Relaxed crystal structures

CaY2O4 (Fd-3m), relaxed in r2SCAN:
{"group": "Fd-3m", "origin": 2, "cell": {"a": 9.6}, "sites": [["Ca", "8a", 0.125, 0.125, 0.125], ["Y", "16d", 0.5, 0.5, 0.5], ["O", "32e", 0.263, 0.263, 0.263]]}

CaY2Te4 (P2/m), relaxed in r2SCAN:
{"group": "P2/m", "cell": {"a": 7.542, "b": 4.41, "c": 7.718, "beta": 107.92}, "sites": [["Ca", "1a", 0, 0, 0], ["Y", "1f", 0, 0.5, 0.5], ["Y", "1g", 0.5, 0, 0.5], ["Te", "2m", 0.2449, 0, 0.7378], ["Te", "2n", 0.2596, 0.5, 0.2546]]}

CaYRuH6 (F-43m), relaxed in r2SCAN:
{"group": "F-43m", "cell": {"a": 7.125}, "sites": [["Ca", "4a", 0, 0, 0], ["Y", "4b", 0.5, 0.5, 0.5], ["Ru", "4c", 0.25, 0.25, 0.25], ["H", "24g", 0.0075, 0.25, 0.25]]}

CaY2BeO5 (Pna21), relaxed in r2SCAN:
{"group": "Pna2_1", "cell": {"a": 9.194, "b": 6.303, "c": 6.929}, "sites": [["Ca", "4a", 0.1758, 0.0808, 0], ["Y", "4a", 0.0219, 0.5965, 0.2353], ["Y", "4a", 0.1735, 0.0711, 0.4548], ["Be", "4a", 0.1037, 0.8056, 0.7336], ["O", "4a", 0.0097, 0.0223, 0.7316], ["O", "4a", 0.0723, 0.692, 0.5349], ["O", "4a", 0.0731, 0.6805, 0.9283], ["O", "4a", 0.219, 0.3616, 0.2332], ["O", "4a", 0.2227, 0.3345, 0.733]]}

CaYO(BO3) (Pnma), relaxed in r2SCAN:
{"group": "Pnma", "cell": {"a": 10.445, "b": 3.58, "c": 9.599}, "sites": [["Ca", "4c", 0.0834, 0.25, 0.1698], ["Y", "4c", 0.1126, 0.25, 0.5875], ["B", "4c", 0.1997, 0.25, 0.8685], ["O", "4c", 0.0065, 0.25, 0.3856], ["O", "4c", 0.0676, 0.25, 0.8511], ["O", "4c", 0.2511, 0.25, 0.0006], ["O", "4c", 0.2761, 0.25, 0.7502]]}

CaYCuSe3 (Cmcm), relaxed in r2SCAN:
{"group": "Cmcm", "cell": {"a": 3.994, "b": 13.166, "c": 10.63}, "sites": [["Ca", "4c", 0, 0.2432, 0.25], ["Y", "4a", 0, 0, 0], ["Cu", "4c", 0, 0.5245, 0.25], ["Se", "4c", 0, 0.9126, 0.25], ["Se", "8f", 0, 0.3579, 0.5735]]}

CaY2S4 (Pnma), relaxed in r2SCAN:
{"group": "Pnma", "cell": {"a": 12.997, "b": 3.898, "c": 13.133}, "sites": [["Ca", "4c", 0.1298, 0.25, 0.0819], ["Y", "4c", 0.3541, 0.25, 0.2967], ["Y", "4c", 0.3917, 0.25, 0.9168], ["S", "4c", 0.0288, 0.25, 0.8824], ["S", "4c", 0.2442, 0.25, 0.4744], ["S", "4c", 0.2821, 0.25, 0.737], ["S", "4c", 0.4672, 0.25, 0.1173]]}

Ca2YNbO6 (P21/c), relaxed in r2SCAN:
{"group": "P2_1/c", "cell": {"a": 5.582, "b": 5.817, "c": 9.787, "beta": 124.66}, "sites": [["Ca", "4e", 0.2618, 0.0546, 0.7465], ["Y", "2a", 0, 0, 0], ["Nb", "2d", 0.5, 0, 0.5], ["O", "4e", 0.1531, 0.0489, 0.2666], ["O", "4e", 0.2655, 0.6835, 0.0548], ["O", "4e", 0.3877, 0.2148, 0.0663]]}

SrCaYBiO6 (P-1), relaxed in r2SCAN:
{"group": "P-1", "cell": {"a": 5.788, "b": 5.964, "c": 8.309, "alpha": 90.01, "beta": 89.86, "gamma": 89.89}, "sites": [["Sr", "2i", 0.0106, 0.5501, 0.2491], ["Ca", "2i", 0.4864, 0.0485, 0.2502], ["Y", "1a", 0, 0, 0], ["Y", "1h", 0.5, 0.5, 0.5], ["Bi", "1b", 0, 0, 0.5], ["Bi", "1e", 0.5, 0.5, 0], ["O", "2i", 0.1164, 0.0294, 0.7406], ["O", "2i", 0.1903, 0.2895, 0.4474], ["O", "2i", 0.2052, 0.3071, 0.045], ["O", "2i", 0.294, 0.8091, 0.4384], ["O", "2i", 0.3154, 0.7948, 0.063], ["O", "2i", 0.4062, 0.5585, 0.7589]]}

Ca2YSbO6 (R-3), relaxed in r2SCAN:
{"group": "R-3", "cell": {"a": 5.765, "c": 13.951}, "sites": [["Ca", "6c", 0, 0, 0.2703], ["Y", "3a", 0, 0, 0], ["Sb", "3b", 0, 0, 0.5], ["O", "18f", 0.0331, 0.416, 0.2506]]}

Ca2YSbO6 (P21/c), relaxed in r2SCAN:
{"group": "P2_1/c", "cell": {"a": 5.595, "b": 5.804, "c": 9.793, "beta": 124.66}, "sites": [["Ca", "4e", 0.2634, 0.0529, 0.7484], ["Y", "2a", 0, 0, 0], ["Sb", "2d", 0.5, 0, 0.5], ["O", "4e", 0.156, 0.0472, 0.2669], ["O", "4e", 0.2666, 0.6856, 0.0542], ["O", "4e", 0.384, 0.2154, 0.0633]]}

CaYAlO4 (I4mm), relaxed in r2SCAN:
{"group": "I4mm", "cell": {"a": 3.639, "c": 11.803}, "sites": [["Ca", "2a", 0, 0, 0], ["Y", "2a", 0, 0, 0.2847], ["Al", "2a", 0, 0, 0.6378], ["O", "2a", 0, 0, 0.4735], ["O", "2a", 0, 0, 0.8108], ["O", "4b", 0, 0.5, 0.1487]]}

CaYAlO4 (Cmcm), relaxed in r2SCAN:
{"group": "Cmcm", "cell": {"a": 5.138, "b": 11.832, "c": 5.144}, "sites": [["Ca", "4c", 0, 0.8954, 0.25], ["Y", "4c", 0, 0.6108, 0.25], ["Al", "4c", 0, 0.2464, 0.25], ["O", "4c", 0, 0.4229, 0.25], ["O", "4c", 0, 0.0849, 0.25], ["O", "8d", 0.25, 0.25, 0]]}

CaYIO6 (P-31c), relaxed in r2SCAN:
{"group": "P-31c", "cell": {"a": 5.562, "c": 9.432}, "sites": [["Ca", "2b", 0, 0, 0], ["Y", "2c", "1/3", "2/3", 0.25], ["I", "2d", "2/3", "1/3", 0.25], ["O", "12i", 0.0512, 0.3887, 0.6377]]}
